Relaxed structures: I41/amd YSi2(001) on Fm-3m TaN(100)

5 cells of YSi2(001) on 8 of TaN(100), with [120] along [001]; the film is strained by −0.7% and −0.7% in the plane and +1.1% along its normal. The learned potential PET-MAD placed the film on the substrate, for up to three pairs of terminations. DFT then relaxed up to 6 Å on each side of the interface, with the rest of the substrate held and the rest of the film rigid, and the same atoms of each slab alone.

The interface (48 N, 40 Si, 48 Ta and 20 Y atoms), relaxed in r2SCAN+rVV10:
156
Lattice="6.2063 6.2063 0 -6.2063 6.2063 0 0 0 40.32" pbc="T T F"
N -0.277 3.003 6.806
N 2.826 3.003 6.806
N -3.381 6.106 6.806
N -0.277 6.106 6.806
N 2.826 6.106 6.806
N 5.929 6.106 6.806
N -0.277 9.209 6.806
N 2.826 9.209 6.806
Ta 1.272 1.448 7.167
Ta -1.831 4.551 7.167
Ta 1.272 4.551 7.167
Ta 4.376 4.551 7.167
Ta -1.831 7.654 7.167
Ta 1.272 7.654 7.167
Ta 4.376 7.654 7.167
Ta 1.272 10.757 7.167
Ta -0.238 3.025 9.092
Ta 2.865 3.025 9.092
Ta -3.341 6.128 9.092
Ta -0.238 6.128 9.092
Ta 2.865 6.128 9.092
Ta 5.969 6.128 9.092
Ta -0.238 9.231 9.092
Ta 2.865 9.231 9.092
N 1.314 1.476 9.344
N -1.789 4.58 9.344
N 1.314 4.58 9.344
N 4.418 4.579 9.344
N -1.789 7.683 9.344
N 1.314 7.683 9.344
N 4.418 7.683 9.344
N 1.314 10.786 9.344
N -0.301 3.011 11.347
N 2.802 3.011 11.347
N -3.404 6.114 11.347
N -0.301 6.114 11.347
N 2.802 6.114 11.347
N 5.905 6.114 11.347
N -0.301 9.217 11.347
N 2.802 9.217 11.347
Ta 1.259 1.462 11.558
Ta -1.844 4.565 11.558
Ta 1.259 4.565 11.558
Ta 4.362 4.565 11.558
Ta -1.844 7.668 11.558
Ta 1.259 7.668 11.558
Ta 4.362 7.668 11.558
Ta 1.259 10.771 11.558
Ta -0.115 2.967 13.601
Ta 2.614 3.017 13.574
N -1.818 4.349 13.632
Ta 5.923 5.958 13.594
Ta -3.187 6.12 13.591
Ta 2.852 6.286 13.572
N -1.823 7.908 13.617
Ta 2.846 9.012 13.592
Ta -0.24 9.419 13.598
N 4.176 4.53 13.687
N 1.251 4.769 13.653
Ta -0.446 6.131 13.668
N -4.905 7.443 13.717
N 1.089 7.663 13.699
N 1.508 10.782 13.673
N 4.561 7.638 13.784
N 2.795 5.965 15.73
Ta -1.823 7.616 15.708
N -0.444 2.977 15.77
N 2.891 3.013 15.797
Ta 1.234 4.405 15.764
Ta 4.489 4.589 15.833
Ta -1.775 4.683 15.754
N -3.409 6.112 15.848
N 5.954 6.223 15.783
N -0.273 9.155 15.831
N 2.86 9.331 15.804
Ta 1.155 10.755 15.785
Ta 1.261 1.564 15.884
N -0.194 6.138 15.934
Ta 1.393 7.659 15.859
Ta 4.276 7.622 15.983
N -1.834 7.665 17.825
N 4.252 4.416 17.877
N -1.709 4.634 17.85
N 1.306 4.565 17.856
N -4.749 7.486 17.938
N 1.302 10.755 17.9
Ta -0.169 2.998 17.967
Ta 5.989 6.058 18.005
Ta 2.804 6.157 17.956
N 1.115 7.829 17.95
Ta 2.753 9.172 18.021
N 4.426 7.683 18.242
Ta -0.205 6.225 18.358
Ta 2.765 2.878 18.498
Ta -3.22 6.025 18.5
Ta -0.419 9.285 18.568
Si -1.787 7.628 20.145
Si 0.888 3.073 20.338
Si 1.698 5.961 20.282
Si -3.188 4.093 20.357
Si -0.43 11.231 20.38
Y 4.404 7.664 20.646
Y -4.283 6.456 21.64
Y 3.259 3.938 21.693
Y -0.626 5.165 21.678
Y 0.707 8.898 21.672
Si 2.033 6.501 22.537
Si 0.611 2.627 22.599
Si -3.051 3.855 22.645
Si -1.78 7.658 22.61
Si -0.516 11.488 22.67
Si -1.198 3.245 23.888
Si 3.817 5.889 23.891
Si 0.114 7.01 23.862
Si -3.659 8.313 23.875
Si 1.332 10.772 23.917
Y 0.103 0.858 25.117
Y 1.329 4.566 25.088
Y -2.396 5.812 25.093
Y 2.558 8.281 25.117
Y -1.146 9.526 25.102
Si -1.149 3.329 26.259
Si 3.816 5.811 26.259
Si 0.093 7.052 26.259
Si -3.631 8.294 26.259
Si 1.334 10.776 26.259
Si 3.199 3.95 27.537
Si -0.525 5.191 27.537
Si -4.248 6.432 27.537
Si 4.44 7.673 27.537
Si 0.717 8.915 27.537
Y 0.716 2.708 28.656
Y -3.007 3.949 28.656
Y 1.958 6.431 28.656
Y -1.766 7.673 28.656
Y -0.525 11.396 28.656
Si 3.196 3.949 29.855
Si -0.528 5.19 29.855
Si -4.252 6.431 29.855
Si 4.437 7.673 29.855
Si 0.713 8.914 29.855
Si 0.094 0.85 31.12
Si 1.335 4.573 31.12
Si -2.389 5.815 31.12
Si 2.576 8.297 31.12
Si -1.147 9.538 31.12
Y -1.151 3.33 32.31
Y 3.814 5.813 32.31
Y 0.09 7.054 32.31
Y -3.633 8.295 32.31
Y 1.332 10.778 32.31
Si 0.086 0.847 33.412
Si 1.327 4.57 33.412
Si -2.396 5.812 33.412
Si 2.569 8.294 33.412
Si -1.155 9.535 33.412

The strained slab of I41/amd YSi2(001) alone (40 Si and 20 Y atoms), relaxed in r2SCAN+rVV10:
60
Lattice="6.2063 6.2063 0 -6.2063 6.2063 0 0 0 26.88" pbc="T T F"
Si 0.706 2.715 6.952
Si -3.018 3.956 6.952
Si 1.947 6.438 6.952
Si -1.776 7.68 6.952
Si -0.535 11.403 6.952
Y 3.189 3.956 8.075
Y -0.535 5.197 8.074
Y -4.258 6.438 8.075
Y 4.43 7.68 8.075
Y 0.706 8.921 8.074
Si 0.707 2.715 9.23
Si -3.017 3.956 9.23
Si 1.948 6.439 9.23
Si -1.776 7.68 9.23
Si -0.535 11.404 9.23
Si -1.155 3.335 10.475
Si 3.81 5.818 10.475
Si 0.086 7.059 10.475
Si -3.638 8.3 10.475
Si 1.327 10.783 10.475
Y 0.086 0.852 11.646
Y 1.328 4.576 11.646
Y -2.396 5.817 11.646
Y 2.569 8.3 11.646
Y -1.155 9.541 11.646
Si -1.155 3.335 12.796
Si 3.81 5.817 12.796
Si 0.086 7.059 12.796
Si -3.637 8.3 12.796
Si 1.328 10.783 12.796
Si 3.193 3.956 14.074
Si -0.531 5.197 14.074
Si -4.255 6.439 14.074
Si 4.434 7.68 14.074
Si 0.711 8.921 14.074
Y 0.71 2.714 15.193
Y -3.014 3.955 15.193
Y 1.951 6.438 15.193
Y -1.772 7.679 15.193
Y -0.531 11.403 15.193
Si 3.19 3.955 16.392
Si -0.534 5.196 16.392
Si -4.258 6.438 16.392
Si 4.431 7.679 16.392
Si 0.707 8.92 16.392
Si 0.088 0.856 17.657
Si 1.329 4.58 17.657
Si -2.395 5.821 17.657
Si 2.57 8.304 17.657
Si -1.154 9.545 17.657
Y -1.157 3.337 18.847
Y 3.808 5.819 18.847
Y 0.084 7.061 18.847
Y -3.64 8.302 18.847
Y 1.326 10.784 18.847
Si 0.08 0.853 19.949
Si 1.321 4.577 19.949
Si -2.402 5.818 19.949
Si 2.563 8.301 19.949
Si -1.161 9.542 19.949
